Relaxed surfaces of SrRu2As2 (I4/mmm)

Miller indices refer to the conventional cell with roughly a = 4.2 Å, c = 11.2 Å. A slab's termination, or an adsorbate's site, needn't be the most stable one. Unless it was free, the lattice is the bulk crystal's, which may come from another functional.

A (001) slab (12 As, 12 Ru and 6 Sr atoms), relaxed in r2SCAN:
30
Lattice="5.8906 0 0 0 5.8906 0 0 0 32.5939" pbc="T T F"
Sr 0 0 8.147
As 2.945 0 9.269
As 0 2.945 9.268
Ru 1.485 1.485 10.558
Ru 4.405 1.485 10.558
Ru 1.485 4.405 10.558
Ru 4.405 4.405 10.558
As 0 0 11.76
As 2.945 2.945 11.779
Sr 2.945 0 13.435
Sr 0 2.945 13.429
As 0 0 15.079
As 2.945 2.945 15.076
Ru 1.47 1.473 16.297
Ru 4.42 1.473 16.297
Ru 1.47 4.418 16.297
Ru 4.42 4.418 16.297
As 2.945 0 17.518
As 0 2.945 17.515
Sr 0 0 19.165
Sr 2.945 2.945 19.159
As 2.945 0 20.815
As 0 2.945 20.834
Ru 1.485 1.46 22.036
Ru 4.405 1.46 22.036
Ru 1.485 4.431 22.036
Ru 4.405 4.431 22.036
As 0 0 23.326
As 2.945 2.945 23.325
Sr 0 2.945 24.447

A (001) slab (6 As, 6 Ru and 3 Sr atoms), relaxed in r2SCAN with the first 5 atoms held:
15
Lattice="4.1653 0 0 0 4.1653 0 0 0 30.949" pbc="T T F"
As 2.083 2.083 13.431
Ru 2.083 0 14.652
Ru 0 2.083 14.652
As 0 0 15.873
Sr 2.083 2.083 17.518
As 0 0 7.804
Ru 2.083 0 9.018
Ru 0 2.083 9.018
As 2.083 2.083 10.204
Sr 0 0 11.782
As 0 0 19.196
Ru 2.083 0 20.411
Ru 0 2.083 20.411
As 2.083 2.083 21.707
Sr 0 0 22.904
